Relaxed crystal structures

ZnBe2O3 (Cmc21), relaxed in HSE06:
{"group": "Cmc2_1", "cell": {"a": 8.641, "b": 4.964, "c": 4.58}, "sites": [["Be", "8b", 0.1739, 0.8394, 0], ["Zn", "4a", 0, 0.3188, -0.0098], ["O", "4a", 0, 0.2851, 0.425], ["O", "8b", 0.192, 0.8567, 0.3601]]}

ZnBe2O3 (Imm2), relaxed in HSE06:
{"group": "Imm2", "cell": {"a": 8.563, "b": 2.814, "c": 4.089}, "sites": [["Zn", "2a", 0, 0, 0], ["Be", "4c", 0.3284, 0, 0.0035], ["O", "2b", 0, 0.5, 0.33], ["O", "4c", 0.1886, 0, 0.7278]]}

CaBe2O3 (P-62m), relaxed in HSE06:
{"group": "P-62m", "cell": {"a": 4.811, "c": 3.279}, "sites": [["Ca", "1a", 0, 0, 0], ["Be", "2d", "1/3", "2/3", 0.5], ["O", "3g", 0.3627, 0, 0.5]]}

ZnBe2O3 (I-4m2), relaxed in HSE06:
{"group": "I-4m2", "cell": {"a": 2.821, "c": 12.499}, "sites": [["Zn", "2a", 0, 0, 0], ["Be", "4e", 0, 0, 0.322], ["O", "4f", 0, 0.5, 0.1064], ["O", "2d", 0, 0.5, 0.75]]}

MgBe2O3 (R3m), relaxed in HSE06:
{"group": "R3m", "cell": {"a": 2.839, "c": 20.58}, "sites": [["Mg", "3a", 0, 0, 0.596], ["Be", "3a", 0, 0, 0.3721], ["Be", "3a", 0, 0, 0.1435], ["O", "3a", 0, 0, 0.0068], ["O", "3a", 0, 0, 0.4475], ["O", "3a", 0, 0, 0.2185]]}

MgBe2O3 (Imm2), relaxed in HSEsol:
{"group": "Imm2", "cell": {"a": 8.547, "b": 2.827, "c": 4.027}, "sites": [["Mg", "2a", 0, 0, 0], ["Be", "4c", 0.3284, 0, -0.0026], ["O", "2b", 0, 0.5, 0.3209], ["O", "4c", 0.1875, 0, 0.724]]}

MgBe2O3 (Pnma), relaxed in HSE06:
{"group": "Pnma", "cell": {"a": 4.787, "b": 8.54, "c": 4.97}, "sites": [["Mg", "4c", 0.1585, 0.25, 0.5643], ["Be", "8d", 0.1574, 0.0818, 0.0894], ["O", "4c", 0.2432, 0.25, 0.9511], ["O", "8d", 0.3104, 0.0656, 0.3793]]}

MgBe2O3 (Pbcn), relaxed in HSE06:
{"group": "Pbcn", "cell": {"a": 8.806, "b": 4.998, "c": 4.443}, "sites": [["Mg", "4c", 0, 0.3127, 0.25], ["Be", "8d", 0.176, 0.8386, 0.3049], ["O", "4c", 0, 0.7116, 0.25], ["O", "8d", 0.1946, 0.8602, 0.67]]}
